Relaxed surfaces of Y2Mn5Co12 (R-3m)

Miller indices refer to the conventional cell with roughly a = 8.3 Å, c = 12.1 Å. A slab's termination, or an adsorbate's site, needn't be the most stable one. Unless it was free, the lattice is the bulk crystal's, which may come from another functional.

A (10-11) slab (48 Co, 20 Mn and 8 Y atoms, net moment 149.1 μB), relaxed in r2SCAN:
76
Lattice="8.4635 0 0 0 9.5982 0 0 0 27.9173" pbc="T T F"
Mn 4.232 5.413 7.451
Y 0 7.044 8.588
Y 4.232 2.273 8.659
Co 2.07 4.76 8.741
Co 6.393 4.76 8.741
Co 2.157 9.593 8.78
Co 6.306 9.593 8.78
Co 1.154 2.196 8.991
Co 7.31 2.196 8.991
Co 3.021 6.944 9.022
Co 5.443 6.944 9.022
Co 4.232 8.977 9.738
Co 0 4.212 9.757
Mn 0 0.036 10.003
Mn 4.232 4.828 10.047
Co 2.5 1.082 10.802
Co 5.964 1.082 10.802
Mn 2.119 3.466 10.804
Mn 6.345 3.466 10.804
Co 1.592 5.888 10.802
Co 6.872 5.888 10.802
Mn 2.109 8.278 10.782
Mn 6.355 8.278 10.782
Mn 0 2.093 11.42
Mn 4.232 6.913 11.431
Co 4.232 2.802 11.843
Co 0 7.591 11.844
Co 1.216 0 12.592
Co 7.248 0 12.592
Co 3.017 4.825 12.581
Co 5.446 4.825 12.581
Co 2.158 2.267 12.956
Co 6.306 2.267 12.956
Y 0 4.674 12.994
Co 2.07 7.08 12.959
Co 6.394 7.08 12.959
Y 4.232 9.514 12.967
Mn 0 1.586 13.958
Mn 4.232 6.416 13.96
Y 4.232 3.328 14.924
Y 0 8.087 14.95
Co 2.162 0.922 14.958
Co 6.302 0.922 14.958
Co 2.074 5.735 14.961
Co 6.389 5.735 14.961
Co 1.214 3.177 15.336
Co 7.249 3.177 15.336
Co 3.016 8.002 15.325
Co 5.448 8.002 15.325
Co 4.232 0.411 16.074
Co 0 5.2 16.074
Mn 0 1.089 16.486
Mn 4.232 5.909 16.497
Co 2.64 2.114 17.116
Co 5.824 2.114 17.116
Mn 2.113 4.536 17.113
Mn 6.351 4.536 17.113
Co 1.732 6.92 17.115
Co 6.731 6.92 17.115
Mn 2.123 9.323 17.135
Mn 6.34 9.323 17.135
Mn 0 3.174 17.87
Mn 4.232 7.966 17.914
Co 4.232 3.79 18.16
Co 0 8.623 18.179
Co 1.211 1.058 18.895
Co 7.252 1.058 18.895
Co 3.078 5.806 18.927
Co 5.385 5.806 18.927
Co 2.075 8.007 19.137
Co 6.389 8.007 19.137
Co 2.162 3.242 19.177
Co 6.302 3.242 19.177
Y 4.232 0.958 19.33
Y 0 5.729 19.258
Mn 0 2.589 20.466

A (10-11) slab (24 Co, 10 Mn and 4 Y atoms, net moment 74.3 μB), relaxed in r2SCAN with the first 13 atoms held:
38
Lattice="6.3984 0 0 -0.8008 6.348 0 0 0 26.9202" pbc="T T F"
Mn 4.797 1.412 11.436
Co 0.726 5.002 11.858
Co 0.811 0.909 12.621
Co 4.797 5.43 12.621
Co -0.279 3.118 12.961
Y 2.862 3.118 12.962
Co 2.469 6.235 12.961
Mn 5.197 1.059 13.959
Co 0.726 2.231 14.956
Y 0.333 5.348 14.956
Co 3.475 5.348 14.956
Co 3.185 1.209 15.297
Co 4.797 3.037 15.297
Mn 5.926 0.417 7.482
Y 1.105 4.668 8.616
Co 1.469 1.587 8.748
Co 4.207 4.692 8.748
Co 3.979 0.532 9.041
Co 5.568 2.334 9.041
Co 3.249 2.777 9.752
Mn 6.378 0.018 10.071
Mn 2.385 0.709 10.814
Co 0.86 2.624 10.813
Mn 5.192 3.893 10.814
Co 3.102 5.166 10.813
Co 2.483 3.453 16.07
Mn 5.588 0.714 16.483
Mn 1.609 1.424 17.129
Co 0.026 3.237 17.082
Mn 4.386 4.573 17.129
Co 2.389 5.917 17.082
Mn 4.035 2.084 17.876
Co -0.049 5.685 18.137
Co 0.005 1.532 18.939
Co 4.078 6.152 18.939
Co 2.567 0.476 19.115
Co 5.446 3.742 19.115
Y 2.09 3.799 19.197

A (11-20) slab (36 Co, 15 Mn and 6 Y atoms, net moment 113.3 μB), relaxed in r2SCAN with the first 19 atoms held:
57
Lattice="6.3984 0 0 1.6016 9.4636 0 0 0 26.7768" pbc="T T F"
Co 4.787 1.362 11.882
Co 3.213 8.101 11.882
Co 0.801 4.732 12.458
Co 4.872 3.905 12.741
Co 3.128 5.559 12.741
Co 2.328 0.827 12.817
Mn 0.4 2.366 12.779
Mn 1.201 7.098 12.779
Co 5.672 8.636 12.817
Co 0 0 13.1
Co 2.412 3.369 13.677
Co 5.587 6.094 13.677
Co 1.322 1.496 14.895
Y 4.464 1.496 14.895
Mn 6.398 3.784 14.895
Mn 4 4.732 14.895
Mn 1.602 5.679 14.895
Y 3.536 7.968 14.895
Co 6.678 7.967 14.895
Co 2.918 3.163 8.02
Co 5.082 6.3 8.02
Mn 0.478 2.49 8.185
Mn 7.522 6.974 8.185
Co 0 0 8.498
Co 2.384 0.875 8.541
Co 5.616 8.589 8.541
Co 4.962 3.988 8.747
Co 3.038 5.475 8.747
Co 0.801 4.732 9.212
Co 4.735 1.477 9.281
Co 3.265 7.987 9.281
Mn 3.199 0 10.644
Mn 0.758 1.004 10.589
Mn 7.241 8.46 10.589
Y 2.756 3.204 10.736
Co 5.906 3.207 10.677
Co 2.094 6.256 10.677
Y 5.244 6.26 10.736
Co 2.37 3.378 16.078
Co 5.63 6.086 16.078
Co 0 0 16.691
Mn 6.777 2.343 16.964
Co 4.812 3.858 17.004
Co 3.188 5.606 17.004
Mn 1.223 7.12 16.964
Co 2.335 0.843 17.078
Co 5.665 8.62 17.078
Co 0.801 4.732 17.402
Co 4.817 1.272 18.026
Co 3.183 8.191 18.026
Y 2.768 3.268 18.924
Co 5.912 3.268 18.885
Co 2.088 6.196 18.885
Y 5.232 6.195 18.924
Mn 0.724 1.034 19.128
Mn 7.276 8.43 19.128
Mn 3.199 0 19.347

A (0001) slab (36 Co, 15 Mn and 6 Y atoms, net moment 113.6 μB), relaxed in r2SCAN with the first 19 atoms held:
57
Lattice="8.4635 0 0 -4.2317 7.3296 0 0 0 26.9365" pbc="T T F"
Co 4.232 0.044 11.781
Mn 0 2.443 11.85
Co 2.154 3.643 11.781
Co 6.31 3.643 11.781
Mn -2.116 6.108 11.85
Mn 2.116 6.108 11.85
Co 2.154 1.243 11.919
Co 6.31 1.243 11.919
Co 4.232 4.843 11.919
Mn 0 4.886 12.674
Y 4.232 2.443 13.808
Co -1.218 2.776 13.915
Co 1.218 2.776 13.915
Co -2.437 4.886 13.915
Co 2.437 4.886 13.915
Co -1.218 6.997 13.915
Co 1.218 6.997 13.915
Y 0 0 14.022
Mn 0 4.886 15.156
Mn 2.449 1.414 7.502
Mn 6.015 1.414 7.502
Mn 4.232 4.502 7.502
Co 0 2.619 7.818
Co -1.964 6.02 7.818
Co 1.964 6.02 7.818
Mn 0 0 8.243
Co -2.01 3.726 8.406
Co 2.01 3.726 8.406
Co 0 7.207 8.406
Co 2.353 0.038 9.76
Co 6.111 0.038 9.76
Co 1.209 2.019 9.76
Co 7.254 2.019 9.76
Co 3.088 5.273 9.76
Co 5.376 5.273 9.76
Y 4.232 2.443 9.946
Y 0 4.886 9.896
Mn 0 0 10.912
Co 2.059 1.189 15.814
Co 6.405 1.189 15.814
Co 4.232 4.952 15.814
Mn -2.113 3.666 15.96
Mn 2.113 3.666 15.96
Mn 0 7.327 15.96
Co 0 2.405 16.16
Co -2.149 6.127 16.16
Co 2.149 6.127 16.16
Mn 4.232 2.443 16.811
Co 2.96 0.347 17.941
Co 5.503 0.347 17.941
Co 1.781 2.39 17.941
Co 6.683 2.39 17.941
Co 3.052 4.593 17.941
Co 5.411 4.593 17.941
Y 0 0 17.993
Y 0 4.886 18.109
Mn 4.232 2.443 19.323

A (01-12) slab (36 Co, 15 Mn and 6 Y atoms, net moment 112.4 μB), relaxed in r2SCAN with the first 19 atoms held:
57
Lattice="6.3984 0 0 0 8.4635 0 0 0 28.6258" pbc="T T F"
Mn 5.197 2.116 12.382
Mn 5.197 6.348 12.382
Y 2.862 4.232 13.252
Co 6.119 4.232 13.251
Co 3.185 1.218 13.385
Co 3.185 7.245 13.385
Mn 5.598 0 13.8
Co 0.726 2.154 13.92
Co 0.726 6.31 13.92
Mn 1.598 0 14.748
Co 4.797 2.437 14.748
Co 4.797 6.027 14.748
Co 2.469 2.154 15.575
Co 2.469 6.31 15.575
Mn 3.996 0 15.695
Co 0.01 1.218 16.11
Co 0.01 7.245 16.11
Y 0.333 4.232 16.243
Co 3.475 4.232 16.244
Mn 5.97 1.772 7.515
Mn 5.97 6.691 7.515
Y 3.363 0 8.6
Co 3.95 3.029 8.703
Co 3.95 5.434 8.703
Mn 0.092 4.232 8.786
Co 0.162 0 9.037
Co 1.464 2.062 9.324
Co 1.464 6.402 9.324
Co 5.523 1.895 9.971
Co 5.523 6.568 9.971
Mn 2.403 4.232 10.058
Co 3.249 2.074 10.882
Mn 4.898 4.232 10.892
Co 3.249 6.389 10.882
Co 0.804 3.02 11.397
Co 0.804 5.444 11.397
Co 4.3 0 11.477
Y 1.124 0 11.614
Mn 4.411 2.131 17.125
Mn 4.411 6.332 17.125
Y 2.106 0 17.958
Co 5.327 0 17.993
Co 2.401 3.031 18.084
Co 2.401 5.433 18.084
Co 6.338 2.071 18.633
Co 6.338 6.393 18.633
Mn 4.693 4.232 18.653
Mn 0.828 4.232 19.456
Co 4.034 1.808 19.553
Co 4.034 6.656 19.553
Co 1.746 2.028 20.121
Co 1.746 6.436 20.121
Co 2.974 0 20.602
Co 5.563 3.023 20.698
Co 5.563 5.44 20.698
Mn 3.117 4.232 20.781
Y 6.066 0 20.861

A (11-23) slab (48 Co, 20 Mn and 8 Y atoms, net moment 150.5 μB), relaxed in r2SCAN with the first 27 atoms held:
76
Lattice="6.3984 0 0 -0.8008 13.5484 0 0 0 27.572" pbc="T T F"
Y 1.134 10.105 12.232
Co 4.275 10.106 12.232
Co 1.527 3.311 12.285
Mn 2.398 5.618 12.308
Co 3.27 7.925 12.331
Mn 5.197 12.392 12.308
Co 0.521 1.13 12.384
Y 3.663 1.13 12.385
Co 5.598 3.334 13.159
Mn 4.797 5.949 13.196
Co 0.811 7.235 13.159
Co 3.185 11.902 13.562
Co 0.726 12.965 13.737
Co 3.27 3.889 13.835
Mn 5.197 8.427 13.786
Co 0.811 4.952 14.01
Co 3.185 9.618 14.413
Mn 5.598 10.905 14.376
Co 4.797 13.519 14.413
Y 1.134 2.175 15.188
Co 4.275 2.175 15.188
Co 0.726 8.929 15.241
Mn 5.197 4.462 15.264
Co -0.279 6.748 15.34
Y 2.862 6.748 15.34
Mn 1.598 11.236 15.264
Co 2.469 13.543 15.287
Co 4.754 0.706 7.814
Co 2.225 1.791 8.07
Mn 0.077 13.058 8.158
Co -0.058 2.229 8.545
Co 4.044 11.972 8.654
Mn 5.972 6.829 9.104
Y 1.932 4.545 9.323
Mn 3.178 0.004 9.414
Co 4.052 2.316 9.434
Co 4.973 4.479 9.41
Y 3.482 9.031 9.488
Co 1.484 11.262 9.502
Co 0.293 9.157 9.799
Mn 5.722 0.281 10.144
Co 5.592 11.234 10.126
Co 1.647 1.661 10.279
Co 4.007 6.317 10.611
Co 1.527 7.346 10.75
Mn 6.008 2.807 10.838
Co 3.272 11.809 10.901
Co 0.793 12.898 11.081
Mn -0.012 5.376 11.335
Co 5.541 7.953 11.39
Co 3.963 3.978 11.48
Co 0.021 12.866 16.093
Co 4.858 8.937 16.169
Mn 4.017 11.456 16.264
Co 3.207 3.954 16.518
Mn 5.173 0.482 16.734
Co 0.741 5.031 16.656
Co 2.458 9.517 16.811
Co 0.012 10.519 16.978
Co 3.15 1.646 17.313
Mn 5.474 3.009 17.39
Co 4.847 5.582 17.424
Co 3.695 7.685 17.76
Co 2.534 5.603 18.132
Y 0.562 7.766 18.125
Co 0.712 0.993 18.152
Mn 1.586 3.303 18.167
Co 5.433 12.357 18.163
Y 2.066 12.31 18.254
Mn 4.438 9.949 18.499
Co 4.856 1.099 19.049
Co -0.031 4.871 19.009
Mn 3.917 3.689 19.394
Co 2.529 1.476 19.5
Mn 4.419 6.438 19.744
Co -0.025 2.632 19.836

A (21-31) slab (48 Co, 20 Mn and 8 Y atoms, net moment 152.7 μB), relaxed in r2SCAN with the first 30 atoms held:
76
Lattice="6.3984 0 0 2.4024 14.8128 0 0 0 25.8436" pbc="T T F"
Co 4.014 13.159 11.132
Co 3.929 10.477 11.229
Y 2.736 3.101 11.278
Co 5.877 3.101 11.278
Co 3.213 8.112 11.5
Mn 2.002 11.941 11.705
Co 4.787 0.958 11.91
Co 2.123 5.968 12.133
Y 5.264 5.968 12.133
Co 6.473 13.405 12.181
Co 6.388 10.723 12.279
Co 2.328 0.178 12.654
Co 2.402 14.117 12.689
Mn 7.199 8.161 12.786
Mn 0.4 1.663 13.057
Mn 4.801 9.069 13.057
Mn 2.403 9.977 13.328
Co 0.801 4.022 13.425
Co 4.872 3.148 13.46
Co 3.213 7.415 13.836
Co 3.128 4.734 13.933
Y 4.337 12.17 13.982
Co 7.479 12.17 13.982
Co 2.412 2.368 14.204
Mn 1.201 6.197 14.409
Co 6.388 10.027 14.614
Co 1.322 0.225 14.836
Y 4.464 0.224 14.836
Co 5.672 7.661 14.885
Co 5.587 4.979 14.982
Mn 4.1 5.691 7.527
Mn 8.438 12.927 7.505
Mn 1.134 5.807 8.122
Co 6.436 14.546 8.117
Co 6.304 0.598 8.281
Co 2.344 1.417 8.523
Mn 6.855 3.092 8.599
Co 2.868 3.788 8.675
Co 6.491 8.605 8.663
Y 3.301 8.854 8.657
Co 4.003 13.854 8.793
Co 4.695 1.901 9.411
Co 5.297 6.794 9.414
Y 6.069 11.664 9.421
Co 4.994 4.403 9.509
Co 3 11.741 9.484
Co 3.132 5.876 9.883
Mn 7.997 13.86 10.014
Mn 3.19 0.048 10.339
Mn 1.207 7.355 10.279
Co 7.187 4.906 10.381
Mn 0.709 1.026 10.555
Co 1.582 9.747 10.715
Co 5.656 8.899 10.758
Co 3.969 9.25 15.348
Co 1.638 8.374 15.453
Mn 6.494 2.284 15.569
Mn 4.016 3.279 15.754
Mn 2.027 10.774 15.804
Co 2.301 13.226 15.896
Mn 1.604 4.253 16.098
Co 6.505 12.252 16.221
Co 4.64 13.733 16.548
Co 6.594 6.367 16.576
Co 4.345 11.332 16.641
Co 2.469 1.473 16.679
Y 3.522 6.439 16.651
Co 5.59 4.277 17.32
Y 6.321 9.404 17.437
Co 3.118 9.557 17.44
Co 6.759 14.299 17.434
Mn 0.371 0.233 17.516
Co 4.876 1.847 17.52
Co 0.798 2.743 17.866
Co 3.158 3.4 17.943
Mn 2.246 12.101 18.042

A (12-32) slab (60 Co, 25 Mn and 10 Y atoms, net moment 189.5 μB), relaxed in r2SCAN with the first 35 atoms held:
95
Lattice="9.5982 0 0 1.0676 10.556 0 0 0 27.6007" pbc="T T F"
Co 8.97 6.533 11.519
Y 3.647 1.289 11.564
Co 6.941 5.101 11.635
Co 4.663 4.147 11.921
Co 9.462 4.208 11.876
Mn 4.799 6.786 11.857
Co 8.524 0.109 12.019
Mn 0.534 1.885 12.364
Co 2.142 3.662 12.708
Co 7.071 10.179 12.806
Mn 6.935 7.541 12.87
Co 2.272 10.118 12.851
Co 4.792 9.226 13.092
Y 7.019 2.481 13.163
Co 2.763 7.793 13.209
Co 1.068 5.724 13.436
Mn 3.467 5.467 13.628
Mn 8.266 5.467 13.628
Co 5.867 5.209 13.82
Co 4.171 3.14 14.048
Y 9.514 8.452 14.093
Co 2.142 1.708 14.164
Co 4.663 0.815 14.405
Mn 9.598 3.393 14.386
Co 9.462 0.754 14.45
Co 4.792 7.272 14.548
Mn 6.401 9.048 14.893
Co 6.941 0.269 15.237
Co 2.272 6.786 15.335
Mn 2.136 4.148 15.399
Co 7.071 6.725 15.38
Co 9.591 5.833 15.621
Co 7.563 4.4 15.738
Y 3.287 9.644 15.692
Co 5.867 2.331 15.965
Co 2.018 10.466 7.84
Mn 5.013 3.467 7.896
Co 6.033 6.442 7.96
Co 1.272 6.522 7.966
Mn 2.684 1.798 8.185
Co 3.508 5.884 8.223
Y 7.015 9.2 8.232
Mn 7.207 1.775 8.381
Co 1.814 4.178 8.36
Co 9.771 2.044 8.543
Y 8.398 4.75 9.034
Co 2.278 8.443 8.96
Co 4.236 10.019 8.989
Co 4.857 1.147 9.156
Co 4.634 7.677 9.336
Mn 9.655 10.105 9.287
Co 9.481 7.567 9.447
Mn 5.307 5.251 9.78
Co 3.527 3.557 9.85
Mn 1.147 0.451 10.224
Co 6.919 7.043 10.153
Co 6.04 2.945 10.308
Co 1.234 3.059 10.32
Co 8.53 2.051 10.499
Co 6.584 0.633 10.654
Y 2.151 5.994 10.681
Co 5.887 9.185 10.89
Mn 3.462 8.9 11.089
Mn 8.257 8.852 11.085
Co 1.068 8.704 11.268
Mn 3.484 2.051 16.169
Mn 8.268 2.09 16.165
Co 1.053 1.749 16.366
Y 4.769 4.966 16.565
Co 9.953 10.312 16.594
Co 8.015 8.895 16.754
Co 5.69 7.882 16.932
Co 0.88 8.001 16.95
Mn 5.796 10.491 17.011
Co 9.614 3.882 17.102
Co 3.388 7.392 17.394
Mn 1.614 5.692 17.484
Mn 6.881 0.846 17.947
Co 2.3 3.273 17.92
Co 7.135 3.39 17.923
Co 2.082 9.79 18.08
Co 2.689 0.932 18.237
Y 8.132 6.202 18.232
Co 4.648 2.523 18.343
Co 6.765 8.854 18.694
Co 5.095 6.804 18.9
Mn 9.317 9.21 18.891
Mn 4.249 9.176 19.048
Y 9.542 1.677 19.062
Co 3.396 5.063 19.061
Co 5.67 4.512 19.223
Co 0.843 4.475 19.278
Co 4.96 0.445 19.384
Mn 1.921 7.495 19.355
Mn 6.512 2.356 20.181

A (01-11) slab (60 Co, 25 Mn and 10 Y atoms, net moment 190.8 μB), relaxed in r2SCAN with the first 33 atoms held:
95
Lattice="8.4635 0 0 -4.2317 14.3973 0 0 0 25.4675" pbc="T T F"
Mn 0 5.691 11.016
Mn 0 1.601 11.436
Co 4.232 6.363 11.363
Co 0 11.237 11.509
Mn 4.232 11.909 11.856
Co 1.218 3.549 12.201
Co 7.245 3.549 12.201
Y 4.232 3.287 12.433
Co 2.154 1.05 12.504
Co 6.31 1.05 12.504
Mn 2.116 5.779 12.487
Mn 6.348 5.779 12.487
Y 0 8.27 12.542
Co -2.078 10.507 12.471
Co 2.078 10.507 12.471
Co -1.795 12.977 12.487
Co 1.795 12.977 12.487
Co 3.013 8.009 12.774
Co 5.45 8.009 12.774
Mn 4.232 14.045 13.119
Co 4.232 0.32 13.466
Mn 4.232 9.956 13.539
Co 0 5.194 13.612
Mn 4.232 5.866 13.959
Co -3.013 11.903 14.304
Co 3.013 11.903 14.304
Y 0 11.642 14.536
Co 2.078 4.464 14.574
Co 6.386 4.464 14.574
Co -1.795 6.934 14.59
Co 1.795 6.934 14.59
Mn -2.116 14.133 14.59
Mn 2.116 14.133 14.59
Mn 0 9.509 7.557
Mn 2.226 3.492 8.028
Mn 6.238 3.492 8.028
Y 0 0.924 8.247
Co -2.35 10.746 8.24
Co 2.35 10.746 8.24
Y 4.232 6.073 8.401
Co 3.017 1.066 8.528
Co 5.446 1.066 8.528
Co -2.191 8.373 8.453
Co 2.191 8.373 8.453
Co -2.155 13.317 8.474
Co 2.155 13.317 8.474
Co -1.205 5.729 8.705
Co 1.205 5.729 8.705
Mn 0 11.879 8.764
Co 4.232 12.387 9.158
Co 4.232 2.989 9.384
Mn 0 7.69 9.405
Mn 0 3.546 9.684
Co -1.198 9.675 10.078
Co 1.198 9.675 10.078
Co 2.137 2.214 10.341
Co 6.326 2.214 10.341
Co 2.457 4.636 10.308
Co 6.006 4.636 10.308
Y 4.232 9.398 10.294
Co 2.176 7.124 10.434
Co 6.287 7.124 10.434
Mn -2.118 11.842 10.356
Mn 2.118 11.842 10.356
Co -3.011 14.081 10.622
Co 3.011 14.081 10.622
Y 0 14.278 10.628
Y 0 2.174 14.644
Co -2.1 9.354 14.644
Co 2.1 9.354 14.644
Co 3.047 1.908 14.889
Co 5.416 1.908 14.889
Mn 4.232 8.005 15.363
Co 0 8.568 15.555
Mn 4.232 3.884 15.657
Co 4.232 13.574 15.829
Mn 0 14.203 16.129
Co 2.956 5.83 16.287
Co 5.508 5.83 16.287
Co 1.996 3.124 16.528
Co 6.467 3.124 16.528
Co -1.244 10.459 16.526
Co 1.244 10.459 16.526
Co -2.093 12.629 16.533
Co 2.093 12.629 16.533
Y 0 5.416 16.61
Co 1.921 0.693 16.808
Co 6.543 0.693 16.808
Y 4.232 10.587 16.781
Mn -1.978 8.08 16.952
Mn 1.978 8.08 16.952
Co 0 2.117 17.385
Mn 4.232 2.042 17.486
Co 4.232 7.141 17.66
Mn 0 12.205 17.917
